Relaxed point defects in LaNiZn4 (P-6m2)

Each is one defect in a periodic cell, named by the atoms that it adds and removes. Nearby atoms may have rearranged, and its site needn't be the most stable one. Unless it was free, the lattice is the bulk crystal's, which may come from another functional.

One La vacancy (La7Ni8Zn32), relaxed in r2SCAN:
47
Lattice="-2.6439 4.5793 -8.3935 2.6439 -4.5793 -8.3935 -5.2877 -9.1586 0" pbc="T T T"
Zn -3.967 -6.798 -14.674
Zn -1.367 -2.341 -14.707
Ni -2.642 -1.525 -12.677
Zn -2.653 -7.637 -12.558
Ni -5.308 -6.117 -12.59
La -2.647 -4.581 -12.59
Zn 0.008 -3.048 -12.59
La 0 0 -12.645
Zn -3.984 -11.361 -10.488
Zn -2.661 -9.203 -10.457
Zn -6.543 -6.928 -10.488
Zn -4.012 -6.861 -10.457
Zn -5.227 -4.616 -10.507
Zn -0.067 -4.593 -10.474
Zn -3.929 -2.268 -10.514
Zn -1.365 -2.252 -10.505
Zn -2.633 -0.056 -10.505
Zn -1.285 -6.848 -10.431
Ni -2.627 -10.826 -8.394
Zn -2.655 -7.639 -8.394
Ni -5.402 -6.021 -8.394
Ni 0.156 -6.016 -8.394
La -2.661 -4.47 -8.394
Zn -6.33 -3.654 -8.394
Zn 1.125 -3.679 -8.394
Ni -2.666 -1.539 -8.394
La -5.201 -0.07 -8.394
La -0.102 -0.059 -8.394
Zn -2.624 2.814 -8.394
Zn -1.285 -6.848 -6.356
Zn -3.984 -11.361 -6.299
Zn -2.661 -9.203 -6.33
Zn -6.543 -6.928 -6.299
Zn -4.012 -6.861 -6.33
Zn -5.227 -4.616 -6.28
Zn -0.067 -4.593 -6.313
Zn -3.929 -2.268 -6.274
Zn -1.365 -2.252 -6.282
Zn -2.633 -0.056 -6.282
Zn -2.653 -7.637 -4.229
Ni -5.308 -6.117 -4.197
La -2.647 -4.581 -4.197
Zn 0.008 -3.048 -4.197
Ni -2.642 -1.525 -4.11
La 0 0 -4.142
Zn -3.967 -6.798 -2.113
Zn -1.367 -2.341 -2.08

One Ni vacancy (La8Ni7Zn32), relaxed in r2SCAN:
47
Lattice="-2.6439 4.5793 -8.3935 2.6439 -4.5793 -8.3935 -5.2877 -9.1586 0" pbc="T T T"
Zn -3.998 -6.852 -14.681
Zn -1.361 -2.267 -14.705
La -5.282 -9.155 -12.59
Zn -2.631 -7.625 -12.59
Ni -5.285 -6.104 -12.598
La -2.649 -4.582 -12.587
Zn -0.016 -3.062 -12.621
Ni -2.635 -1.521 -12.59
Zn -3.939 -11.433 -10.511
Zn -2.646 -9.195 -10.5
Zn -4.004 -6.857 -10.492
Zn -1.283 -6.856 -10.488
Zn -6.571 -6.847 -10.483
Zn -5.296 -4.618 -10.492
Zn 0.008 -4.615 -10.493
Zn -3.935 -2.263 -10.488
Zn -1.349 -2.265 -10.493
Zn -2.644 -0.045 -10.475
La -2.646 -13.711 -8.394
La -5.266 -9.174 -8.394
La -0.019 -9.17 -8.394
Zn -2.644 -7.614 -8.394
Ni -5.278 -6.1 -8.394
Ni -0.016 -6.095 -8.394
La -2.646 -4.581 -8.394
Zn -5.272 -3.062 -8.394
Zn -0.024 -3.067 -8.394
Ni -2.643 -1.546 -8.394
Zn -2.641 1.528 -8.394
Zn -3.939 -11.433 -6.276
Zn -2.646 -9.195 -6.287
Zn -4.004 -6.857 -6.295
Zn -1.283 -6.856 -6.299
Zn -6.571 -6.847 -6.304
Zn -5.296 -4.618 -6.295
Zn 0.008 -4.615 -6.294
Zn -3.935 -2.263 -6.299
Zn -1.349 -2.265 -6.294
Zn -2.644 -0.045 -6.312
La -5.282 -9.155 -4.197
Zn -2.631 -7.625 -4.197
Ni -5.285 -6.104 -4.189
La -2.649 -4.582 -4.201
Zn -0.016 -3.062 -4.166
Ni -2.635 -1.521 -4.197
Zn -3.998 -6.852 -2.106
Zn -1.361 -2.267 -2.082

One Zn vacancy (La8Ni8Zn31), relaxed in r2SCAN:
47
Lattice="-2.6439 4.5793 -8.3935 2.6439 -4.5793 -8.3935 -5.2877 -9.1586 0" pbc="T T T"
Zn -3.972 -6.868 -14.703
Zn -1.352 -2.271 -14.715
Zn -2.643 -7.631 -12.561
Ni -5.314 -6.121 -12.59
La -2.638 -4.576 -12.59
Zn 0.001 -3.052 -12.59
Ni -2.623 -1.515 -12.626
La -0.004 -0.002 -12.597
Zn -3.921 -11.44 -10.486
Zn -2.631 -9.218 -10.49
Zn -6.58 -6.834 -10.486
Zn -4.01 -6.828 -10.49
Zn -1.281 -6.845 -10.464
Zn -5.29 -4.585 -10.477
Zn 0.001 -4.615 -10.465
Zn -3.954 -2.283 -10.489
Zn -1.375 -2.276 -10.498
Zn -2.659 -0.053 -10.498
Ni -2.736 -10.631 -8.394
Zn -2.618 -7.617 -8.394
Ni -5.287 -6.213 -8.394
Ni -0.002 -6.107 -8.394
La -7.799 -4.503 -8.394
La -2.779 -4.502 -8.394
Zn -0.006 -3.085 -8.394
Ni -2.542 -1.467 -8.394
La -5.289 -0.156 -8.394
La -0.001 -0.001 -8.394
Zn -2.675 1.537 -8.394
Zn -3.921 -11.44 -6.301
Zn -2.631 -9.218 -6.297
Zn -6.58 -6.834 -6.301
Zn -4.01 -6.828 -6.297
Zn -1.281 -6.845 -6.323
Zn -5.29 -4.585 -6.31
Zn 0.001 -4.615 -6.322
Zn -3.954 -2.283 -6.298
Zn -1.375 -2.276 -6.289
Zn -2.659 -0.053 -6.289
Zn -2.643 -7.631 -4.226
Ni -5.314 -6.121 -4.197
La -2.638 -4.576 -4.197
Zn 0.001 -3.052 -4.197
Ni -2.623 -1.515 -4.162
La -0.004 -0.002 -4.19
Zn -3.972 -6.868 -2.084
Zn -1.352 -2.271 -2.072
